Relaxed crystal structures

Sb11S18 (P1), relaxed in r2SCAN+rVV10:
{"group": "P1", "cell": {"a": 6.642, "b": 7.938, "c": 15.175, "alpha": 75.82, "beta": 80.99, "gamma": 72.3}, "sites": [["Sb", "1a", 0, 0, 0], ["Sb", "1a", 0.0157, 0.518, -0.0094], ["Sb", "1a", 0.2583, 0.2146, 0.4575], ["Sb", "1a", 0.2157, 0.7349, 0.4502], ["Sb", "1a", 0.3163, 0.3892, 0.6568], ["Sb", "1a", 0.246, 0.9301, 0.688], ["Sb", "1a", 0.4369, 0.5812, 0.1463], ["Sb", "1a", 0.4436, 0.1043, 0.1249], ["Sb", "1a", 0.6301, 0.4163, 0.868], ["Sb", "1a", 0.8664, 0.1627, 0.2769], ["Sb", "1a", 0.8791, 0.6877, 0.2615], ["S", "1a", 0.04, 0.2455, 0.6084], ["S", "1a", 0.1744, 0.4006, 0.1947], ["S", "1a", 0.1759, 0.8568, 0.2107], ["S", "1a", 0.262, 0.717, 0.9505], ["S", "1a", 0.2864, 0.2264, 0.9646], ["S", "1a", 0.5019, 0.3851, 0.5109], ["S", "1a", 0.4652, 0.9093, 0.5419], ["S", "1a", 0.4452, 0.0974, 0.752], ["S", "1a", 0.556, 0.5318, 0.7053], ["S", "1a", 0.5953, 0.4648, 0.3002], ["S", "1a", 0.6, 0.9885, 0.3005], ["S", "1a", 0.7037, 0.8337, 0.0649], ["S", "1a", 0.7087, 0.2893, 0.0777], ["S", "1a", 0.8984, 0.5922, 0.8351], ["S", "1a", 0.8748, 0.1189, 0.848], ["S", "1a", 0.9403, 0.0603, 0.4413], ["S", "1a", 0.9467, 0.5847, 0.424], ["S", "1a", 1.0464, 0.6809, 0.6116]]}

RuSb2 (Pnnm), relaxed in r2SCAN+rVV10:
{"group": "Pnnm", "cell": {"a": 5.964, "b": 6.692, "c": 3.197}, "sites": [["Ru", "2a", 0, 0, 0], ["Sb", "4g", 0.1822, 0.3587, 0]]}

OsSbSe (P21/c), relaxed in r2SCAN+rVV10:
{"group": "P2_1/c", "cell": {"a": 6.368, "b": 6.354, "c": 6.523, "beta": 113.21}, "sites": [["Os", "4e", 0.2382, 0.0064, 0.212], ["Sb", "4e", 0.1591, 0.6407, 0.3246], ["Se", "4e", 0.3497, 0.1255, 0.6214]]}

IrSb2 (P21/c), relaxed in r2SCAN+rVV10:
{"group": "P2_1/c", "cell": {"a": 6.621, "b": 6.574, "c": 6.724, "beta": 114.89}, "sites": [["Ir", "4e", 0.2716, -0.0009, 0.2908], ["Sb", "4e", 0.3442, 0.3628, 0.1784], ["Sb", "4e", 0.1497, 0.634, 0.3782]]}
